Relaxed structures from a DFT study of EtCOOH adsorbed on bare Co(0001)

They can include metastable forms and reference structures, such as a clean host or a free molecule. Learned potentials proposed many of the starting structures, and made any amorphous part.

A slab (C3Co64H6O2, net moment 115.4 μB), relaxed in r2SCAN+rVV10 with the first 32 atoms held:
75
Lattice="9.8533 0 0 -4.9267 8.5332 0 0 0 27" pbc="T T F"
Co 0 1.422 5
Co 2.463 1.422 5
Co 4.927 1.422 5
Co 7.39 1.422 5
Co -1.232 3.555 5
Co 1.232 3.555 5
Co 3.695 3.555 5
Co 6.158 3.555 5
Co -2.463 5.689 5
Co 0 5.689 5
Co 2.463 5.689 5
Co 4.927 5.689 5
Co -3.695 7.822 5
Co -1.232 7.822 5
Co 1.232 7.822 5
Co 3.695 7.822 5
Co 1.232 0.711 7.001
Co 3.695 0.711 7.001
Co 6.158 0.711 7.001
Co 8.622 0.711 7.001
Co 0 2.844 7.001
Co 2.463 2.844 7.001
Co 4.927 2.844 7.001
Co 7.39 2.844 7.001
Co -1.232 4.978 7.001
Co 1.232 4.978 7.001
Co 3.695 4.978 7.001
Co 6.158 4.978 7.001
Co -2.463 7.111 7.001
Co 0 7.111 7.001
Co 2.463 7.111 7.001
Co 4.927 7.111 7.001
Co -0.043 1.446 9.053
Co 4.891 1.442 9.051
Co 7.354 1.444 9.069
Co 2.427 1.451 9.051
Co -1.273 3.58 9.056
Co 1.193 3.578 9.061
Co 3.656 3.579 9.063
Co 6.124 3.577 9.051
Co -2.506 5.734 9.097
Co -0.036 5.71 9.055
Co 2.425 5.712 9.062
Co 4.884 5.707 9.052
Co -3.722 7.838 9.071
Co -1.292 7.836 9.099
Co 1.19 7.846 9.057
Co 3.654 7.848 9.052
Co 1.195 0.738 10.966
Co 6.13 0.734 10.991
Co 8.6 0.724 10.997
Co 3.67 0.753 10.974
Co -0.029 2.857 10.989
Co 2.43 2.862 10.989
Co 4.894 2.865 10.984
Co 7.356 2.859 10.991
Co -1.254 4.977 10.972
Co 1.205 4.994 10.985
Co 3.664 4.999 10.99
Co 6.114 4.982 10.976
Co -0.01 7.131 10.974
Co 2.439 7.13 10.988
Co 4.888 7.13 10.966
Co -2.501 7.133 11.166
O -2.084 6.974 13.142
H -4.131 8.077 13.129
C -2.7 7.361 14.137
O -3.859 7.977 14.085
H -0.069 7.061 14.989
H -0.859 5.493 15.069
C -0.808 6.476 15.537
C -2.164 7.159 15.519
H -2.135 8.144 15.996
H -2.918 6.591 16.073
H -0.462 6.354 16.563

A slab (C3Co64H6O2, net moment 115.4 μB), relaxed in r2SCAN+rVV10 with the first 32 atoms held:
75
Lattice="9.8533 0 0 -4.9267 8.5332 0 0 0 27" pbc="T T F"
Co 0 1.422 5
Co 2.463 1.422 5
Co 4.927 1.422 5
Co 7.39 1.422 5
Co -1.232 3.555 5
Co 1.232 3.555 5
Co 3.695 3.555 5
Co 6.158 3.555 5
Co -2.463 5.689 5
Co 0 5.689 5
Co 2.463 5.689 5
Co 4.927 5.689 5
Co -3.695 7.822 5
Co -1.232 7.822 5
Co 1.232 7.822 5
Co 3.695 7.822 5
Co 1.232 0.711 7.001
Co 3.695 0.711 7.001
Co 6.158 0.711 7.001
Co 8.622 0.711 7.001
Co 0 2.844 7.001
Co 2.463 2.844 7.001
Co 4.927 2.844 7.001
Co 7.39 2.844 7.001
Co -1.232 4.978 7.001
Co 1.232 4.978 7.001
Co 3.695 4.978 7.001
Co 6.158 4.978 7.001
Co -2.463 7.111 7.001
Co 0 7.111 7.001
Co 2.463 7.111 7.001
Co 4.927 7.111 7.001
Co -1.279 3.578 9.049
Co 1.19 3.583 9.05
Co 3.658 3.578 9.049
Co -0.023 1.436 9.082
Co 2.408 1.437 9.08
Co 4.884 1.446 9.056
Co 7.349 1.445 9.055
Co 6.116 3.576 9.069
Co -2.508 5.712 9.054
Co -0.041 5.71 9.065
Co 2.42 5.71 9.064
Co 4.887 5.713 9.056
Co -1.27 7.843 9.055
Co 1.189 7.844 9.061
Co 3.65 7.841 9.053
Co -3.736 7.868 9.105
Co 3.671 0.732 10.974
Co 6.122 0.73 10.988
Co 8.569 0.732 10.968
Co -0.042 2.875 10.965
Co 2.434 2.871 10.969
Co 4.884 2.862 10.992
Co 7.358 2.863 10.991
Co -1.263 4.991 10.985
Co 1.198 4.989 10.999
Co 3.657 4.99 10.987
Co 6.123 4.99 10.989
Co -2.481 7.111 10.975
Co -0.03 7.126 10.988
Co 2.423 7.126 10.987
Co 4.876 7.11 10.979
Co 1.194 0.741 11.162
O 1.08 0.314 13.138
H 1.193 2.642 13.134
C 1.026 1.041 14.132
O 1.102 2.352 14.084
H 4.786 7.181 14.932
H -3.324 7.024 15.087
C 0.858 0.479 15.507
C -4.205 7.5 15.518
H -0.013 0.973 15.948
H 1.714 0.819 16.099
H 5.525 7.14 16.539

A slab (C3Co64H6O2, net moment 115.4 μB), relaxed in r2SCAN+rVV10 with the first 32 atoms held:
75
Lattice="9.8533 0 0 -4.9267 8.5332 0 0 0 27" pbc="T T F"
Co 0 1.422 5
Co 2.463 1.422 5
Co 4.927 1.422 5
Co 7.39 1.422 5
Co -1.232 3.555 5
Co 1.232 3.555 5
Co 3.695 3.555 5
Co 6.158 3.555 5
Co -2.463 5.689 5
Co 0 5.689 5
Co 2.463 5.689 5
Co 4.927 5.689 5
Co -3.695 7.822 5
Co -1.232 7.822 5
Co 1.232 7.822 5
Co 3.695 7.822 5
Co 1.232 0.711 7.001
Co 3.695 0.711 7.001
Co 6.158 0.711 7.001
Co 8.622 0.711 7.001
Co 0 2.844 7.001
Co 2.463 2.844 7.001
Co 4.927 2.844 7.001
Co 7.39 2.844 7.001
Co -1.232 4.978 7.001
Co 1.232 4.978 7.001
Co 3.695 4.978 7.001
Co 6.158 4.978 7.001
Co -2.463 7.111 7.001
Co 0 7.111 7.001
Co 2.463 7.111 7.001
Co 4.927 7.111 7.001
Co 1.194 3.585 9.048
Co -0.028 1.437 9.072
Co 2.401 1.435 9.104
Co 4.883 1.446 9.058
Co 7.348 1.449 9.051
Co -1.275 3.579 9.053
Co 3.658 3.576 9.051
Co 6.121 3.578 9.069
Co -2.505 5.713 9.056
Co -0.04 5.712 9.061
Co 2.423 5.713 9.063
Co 4.891 5.711 9.052
Co -1.269 7.844 9.056
Co 1.193 7.846 9.062
Co 3.652 7.84 9.053
Co -3.739 7.866 9.094
Co 3.684 0.729 10.98
Co 6.133 0.732 10.987
Co 8.585 0.731 10.968
Co -0.039 2.874 10.962
Co 2.438 2.893 10.971
Co 4.899 2.868 10.99
Co 7.366 2.856 10.996
Co -1.262 4.992 10.988
Co 1.198 4.998 10.988
Co 3.663 5 10.984
Co 6.123 4.995 10.991
Co -2.489 7.111 10.971
Co -0.028 7.127 10.984
Co 2.433 7.134 10.99
Co 4.885 7.12 10.98
Co 1.19 0.73 11.17
O 1.716 0.784 13.135
H -0.416 1.709 13.117
O -0.068 1.797 14.05
C 1.153 1.319 14.096
H 3.638 2.346 14.403
H 2.457 3.574 14.875
C 2.927 2.636 15.178
C 1.876 1.537 15.384
H 2.366 0.601 15.658
H 3.474 2.809 16.104
H 1.164 1.81 16.161

A slab (C3Co64H6O2, net moment 115.5 μB), relaxed in r2SCAN+rVV10 with the first 32 atoms held:
75
Lattice="9.8533 0 0 -4.9267 8.5332 0 0 0 27" pbc="T T F"
Co 0 1.422 5
Co 2.463 1.422 5
Co 4.927 1.422 5
Co 7.39 1.422 5
Co -1.232 3.555 5
Co 1.232 3.555 5
Co 3.695 3.555 5
Co 6.158 3.555 5
Co -2.463 5.689 5
Co 0 5.689 5
Co 2.463 5.689 5
Co 4.927 5.689 5
Co -3.695 7.822 5
Co -1.232 7.822 5
Co 1.232 7.822 5
Co 3.695 7.822 5
Co 1.232 0.711 7.001
Co 3.695 0.711 7.001
Co 6.158 0.711 7.001
Co 8.622 0.711 7.001
Co 0 2.844 7.001
Co 2.463 2.844 7.001
Co 4.927 2.844 7.001
Co 7.39 2.844 7.001
Co -1.232 4.978 7.001
Co 1.232 4.978 7.001
Co 3.695 4.978 7.001
Co 6.158 4.978 7.001
Co -2.463 7.111 7.001
Co 0 7.111 7.001
Co 2.463 7.111 7.001
Co 4.927 7.111 7.001
Co 2.421 1.445 9.061
Co 4.88 1.445 9.061
Co 7.348 1.446 9.054
Co -0.045 1.457 9.07
Co -1.268 3.583 9.115
Co 1.18 3.574 9.072
Co 3.65 3.582 9.053
Co 6.117 3.58 9.056
Co -2.498 5.706 9.071
Co -0.053 5.708 9.072
Co 2.422 5.713 9.056
Co 4.883 5.716 9.063
Co -3.739 7.845 9.051
Co 1.191 7.844 9.053
Co 3.655 7.844 9.061
Co -1.274 7.851 9.057
Co 1.189 0.732 10.986
Co 3.651 0.731 10.989
Co 6.12 0.728 10.982
Co 8.583 0.711 10.98
Co 7.305 2.837 10.989
Co 2.43 2.865 10.981
Co 4.884 2.863 10.982
Co 1.224 5.017 10.966
Co 3.661 4.993 10.989
Co 6.106 5.006 10.981
Co -2.502 7.131 10.977
Co -0.035 7.138 10.979
Co 2.424 7.138 10.991
Co 4.899 7.139 10.996
Co -0.003 2.848 11.088
Co -1.268 5.033 11.082
O -0.913 3.662 12.761
H -0.164 1.561 13.236
C -1.04 3.104 13.87
H -2.952 5.159 13.896
O -0.544 1.917 14.092
H -1.414 5.804 14.456
C -2.242 5.147 14.725
C -1.759 3.736 15.011
H 7.264 3.064 15.256
H -2.738 5.557 15.604
H -1.088 3.692 15.874

A slab (C3Co64H6O2, net moment 103.7 μB), relaxed in rev-vdW-DF2 with the first 32 atoms held:
75
Lattice="9.8918 0 0 -4.9459 8.5665 0 0 0 27.1053" pbc="T T F"
Co 0 1.428 5.019
Co 2.473 1.428 5.019
Co 4.946 1.428 5.019
Co 7.419 1.428 5.019
Co -1.237 3.569 5.019
Co 1.237 3.569 5.019
Co 3.709 3.569 5.019
Co 6.182 3.569 5.019
Co -2.473 5.711 5.019
Co 0 5.711 5.019
Co 2.473 5.711 5.019
Co 4.946 5.711 5.019
Co -3.709 7.853 5.019
Co -1.237 7.853 5.019
Co 1.237 7.853 5.019
Co 3.709 7.853 5.019
Co 1.237 0.714 7.028
Co 3.709 0.714 7.028
Co 6.182 0.714 7.028
Co 8.656 0.714 7.028
Co 0 2.855 7.028
Co 2.473 2.855 7.028
Co 4.946 2.855 7.028
Co 7.419 2.855 7.028
Co -1.237 4.997 7.028
Co 1.237 4.997 7.028
Co 3.709 4.997 7.028
Co 6.182 4.997 7.028
Co -2.473 7.139 7.028
Co 0 7.139 7.028
Co 2.473 7.139 7.028
Co 4.946 7.139 7.028
Co 0.011 1.44 9.082
Co 2.486 1.422 9.059
Co 4.955 1.422 9.069
Co 7.426 1.423 9.059
Co -1.211 3.554 9.09
Co 1.231 3.554 9.088
Co 3.719 3.567 9.065
Co 6.194 3.568 9.066
Co -2.464 5.704 9.068
Co 0.009 5.707 9.062
Co 2.483 5.705 9.066
Co 4.956 5.707 9.072
Co -3.702 7.844 9.063
Co -1.227 7.848 9.068
Co 1.246 7.848 9.067
Co 3.722 7.845 9.063
Co 1.255 0.694 10.993
Co 3.716 0.71 11.017
Co 6.189 0.71 11.014
Co 8.652 0.694 10.991
Co 2.5 2.848 10.999
Co 7.404 2.849 10.999
Co 4.952 2.853 11.014
Co -1.244 5.013 10.997
Co 1.256 5.012 10.995
Co 3.72 4.997 11.014
Co 6.185 4.997 11.017
Co -2.47 7.14 11.015
Co 0.007 7.141 11.011
Co 2.483 7.14 11.015
Co 4.952 7.142 11.02
Co 0.006 2.84 11.141
H 0.015 0.815 13.113
O -0.016 3.171 13.131
O -0.008 1.114 14.079
C -0.029 2.435 14.13
H -1.02 4.898 15.026
H 0.749 4.964 15.053
C -0.072 3.004 15.52
C -0.128 4.526 15.547
H -0.94 2.55 16.028
H 0.813 2.616 16.054
H -0.158 4.885 16.584

A slab (C3Co64H6O2, net moment 105.8 μB), relaxed in vdW-DF2 with the first 32 atoms held:
75
Lattice="10.2031 0 0 -5.1016 8.8362 0 0 0 27.9585" pbc="T T F"
Co 0 1.472 5.178
Co 2.55 1.472 5.178
Co 5.102 1.472 5.178
Co 7.652 1.472 5.178
Co -1.276 3.681 5.178
Co 1.276 3.681 5.178
Co 3.826 3.681 5.178
Co 6.377 3.681 5.178
Co -2.55 5.891 5.178
Co 0 5.891 5.178
Co 2.55 5.891 5.178
Co 5.102 5.891 5.178
Co -3.826 8.1 5.178
Co -1.276 8.1 5.178
Co 1.276 8.1 5.178
Co 3.826 8.1 5.178
Co 1.276 0.736 7.249
Co 3.826 0.736 7.249
Co 6.377 0.736 7.249
Co 8.928 0.736 7.249
Co 0 2.945 7.249
Co 2.55 2.945 7.249
Co 5.102 2.945 7.249
Co 7.652 2.945 7.249
Co -1.276 5.155 7.249
Co 1.276 5.155 7.249
Co 3.826 5.155 7.249
Co 6.377 5.155 7.249
Co -2.55 7.363 7.249
Co 0 7.363 7.249
Co 2.55 7.363 7.249
Co 5.102 7.363 7.249
Co 2.566 1.466 9.349
Co 7.661 1.465 9.347
Co 0.014 1.485 9.376
Co 5.113 1.466 9.358
Co -1.245 3.664 9.385
Co 1.27 3.663 9.383
Co 3.837 3.678 9.353
Co 6.389 3.679 9.353
Co -2.54 5.882 9.354
Co 0.012 5.886 9.351
Co 2.564 5.882 9.353
Co 5.114 5.884 9.362
Co -3.817 8.09 9.351
Co -1.264 8.093 9.358
Co 1.287 8.093 9.357
Co 3.841 8.089 9.35
Co 1.297 0.712 11.339
Co 8.926 0.71 11.335
Co 2.581 2.936 11.345
Co 7.634 2.937 11.34
Co -1.282 5.174 11.34
Co 1.298 5.17 11.339
Co 3.835 0.731 11.362
Co 6.386 0.73 11.36
Co 5.109 2.941 11.36
Co 3.838 5.152 11.36
Co 6.382 5.152 11.362
Co -2.546 7.364 11.361
Co 0.009 7.364 11.357
Co 2.562 7.361 11.36
Co 5.111 7.364 11.364
Co 0.007 2.927 11.5
O -0.101 3.237 13.619
H 0.086 0.872 13.689
O -0.029 1.192 14.624
C -0.151 2.532 14.634
H -1.487 4.883 15.441
H 0.248 5.153 15.586
C -0.367 3.105 16.021
C -0.6 4.624 16.021
H -1.212 2.57 16.464
H 0.506 2.833 16.624
H -0.741 4.977 17.044
